Relaxed crystal structures

Zr9S2 (I41/amd), relaxed in r2SCAN:
{"group": "I4_1/amd", "origin": 2, "cell": {"a": 9.814, "c": 19.215}, "sites": [["Zr", "8e", 0, 0.25, 0.0089], ["Zr", "16f", 0.1785, 0, 0], ["Zr", "16h", 0, 0.03, 0.8572], ["Zr", "16h", 0, 0.0782, 0.5702], ["Zr", "16h", 0, 0.1039, 0.3009], ["S", "16g", 0.2721, 0.5221, 0.875]]}

ZrS (C2/m), relaxed in r2SCAN:
{"group": "C2/m", "cell": {"a": 11.391, "b": 5.16, "c": 7.107, "beta": 108.91}, "sites": [["Zr", "2c", 0, 0, 0.5], ["Zr", "4i", 0.3483, 0, 0.2013], ["Zr", "4i", 0.3348, 0, 0.6635], ["S", "2b", 0, 0.5, 0], ["S", "4i", 0.1575, 0, 0.3167], ["S", "4i", 0.1709, 0, 0.8461]]}

Co2Zr9S6 (P-62m), relaxed in r2SCAN:
{"group": "P-62m", "cell": {"a": 10.958, "c": 3.512}, "sites": [["Zr", "6k", 0.4603, 0.194, 0.5], ["Zr", "3f", 0.5512, 0, 0], ["Co", "2c", "1/3", "2/3", 0], ["S", "3f", 0.3099, 0, 0], ["S", "3g", 0.726, 0, 0.5]]}

KZr14S12 (Cmmm), relaxed in r2SCAN:
{"group": "Cmmm", "cell": {"a": 6.936, "b": 6.986, "c": 22.688}, "sites": [["K", "2a", 0, 0, 0], ["S", "8m", 0.25, 0.25, 0.1102], ["Zr", "4k", 0, 0, 0.1581], ["Zr", "4l", 0, 0.5, 0.1561], ["S", "8o", 0.2508, 0, 0.2436], ["Zr", "8n", 0, 0.2498, 0.2857], ["S", "8m", 0.25, 0.25, 0.3751], ["Zr", "4k", 0, 0, 0.4147], ["Zr", "4l", 0, 0.5, 0.4146], ["Zr", "4f", 0.25, 0.25, 0.5]]}

CsZr14S12 (Cmmm), relaxed in r2SCAN:
{"group": "Cmmm", "cell": {"a": 6.942, "b": 6.992, "c": 23.288}, "sites": [["Cs", "2a", 0, 0, 0], ["S", "8m", 0.25, 0.25, 0.1206], ["Zr", "4k", 0, 0, 0.1668], ["Zr", "4l", 0, 0.5, 0.1652], ["S", "8o", 0.2507, 0, 0.2503], ["Zr", "8n", 0, 0.2497, 0.2911], ["S", "8m", 0.25, 0.25, 0.3783], ["Zr", "4k", 0, 0, 0.4168], ["Zr", "4l", 0, 0.5, 0.4168], ["Zr", "4f", 0.25, 0.25, 0.5]]}

CsZr18Se4S12 (Cmmm), relaxed in r2SCAN:
{"group": "Cmmm", "cell": {"a": 6.996, "b": 7.034, "c": 29.552}, "sites": [["Cs", "2a", 0, 0, 0], ["Se", "8m", 0.25, 0.25, 0.0969], ["Zr", "4k", 0, 0, 0.1387], ["Zr", "4l", 0, 0.5, 0.1377], ["S", "8o", 0.2505, 0, 0.2041], ["Zr", "8n", 0, 0.2498, 0.2369], ["S", "8m", 0.25, 0.25, 0.3044], ["Zr", "4k", 0, 0, 0.3369], ["Zr", "4l", 0, 0.5, 0.3369], ["S", "8o", 0.25, 0, 0.4049], ["Zr", "8n", 0, 0.25, 0.4348], ["Zr", "4h", 0.2499, 0, 0.5]]}

CsZr22Si16Te4 (Cmmm), relaxed in r2SCAN:
{"group": "Cmmm", "cell": {"a": 7.499, "b": 7.538, "c": 32.103}, "sites": [["Cs", "2a", 0, 0, 0], ["Te", "8m", 0.25, 0.25, 0.0916], ["Zr", "4k", 0, 0, 0.131], ["Zr", "4l", 0, 0.5, 0.1301], ["Zr", "8m", 0.25, 0.25, 0.1907], ["Si", "4k", 0, 0, 0.2136], ["Si", "4l", 0, 0.5, 0.2134], ["Si", "8n", 0, 0.2501, 0.2608], ["Zr", "8o", 0.25, 0, 0.2816], ["Zr", "8n", 0, 0.2501, 0.3463], ["Si", "8o", 0.2499, 0, 0.3678], ["Si", "8m", 0.25, 0.25, 0.4158], ["Zr", "4k", 0, 0, 0.4383], ["Zr", "4l", 0, 0.5, 0.4383], ["Zr", "4f", 0.25, 0.25, 0.5]]}

CsZr18Se4S12 (Cmm2), relaxed in r2SCAN:
{"group": "Cmm2", "cell": {"a": 7.011, "b": 7.032, "c": 29.426}, "sites": [["Cs", "2a", 0, 0, 0.0006], ["Se", "4c", 0.25, 0.25, 0.0979], ["Zr", "2a", 0, 0, 0.137], ["Zr", "2b", 0, 0.5, 0.1359], ["Zr", "4c", 0.25, 0.25, 0.1989], ["Zr", "2a", 0, 0, 0.264], ["Zr", "2b", 0, 0.5, 0.2641], ["S", "4c", 0.25, 0.25, 0.294], ["Zr", "4e", 0, 0.25, 0.3625], ["S", "4d", 0.25, 0, 0.3949], ["Zr", "2a", 0, 0, 0.4625], ["Zr", "2b", 0, 0.5, 0.4625], ["S", "4c", 0.25, 0.25, 0.4954], ["Zr", "4e", 0, 0.25, 0.5629], ["S", "4d", 0.25, 0, 0.5959], ["Zr", "2a", 0, 0, 0.6632], ["Zr", "2b", 0, 0.5, 0.6632], ["S", "4c", 0.25, 0.25, 0.6963], ["Zr", "4e", 0, 0.2499, 0.764], ["S", "4d", 0.2505, 0, 0.797], ["Zr", "2a", 0, 0, 0.8626], ["Zr", "2b", 0, 0.5, 0.8636], ["Se", "4c", 0.25, 0.25, 0.9048]]}
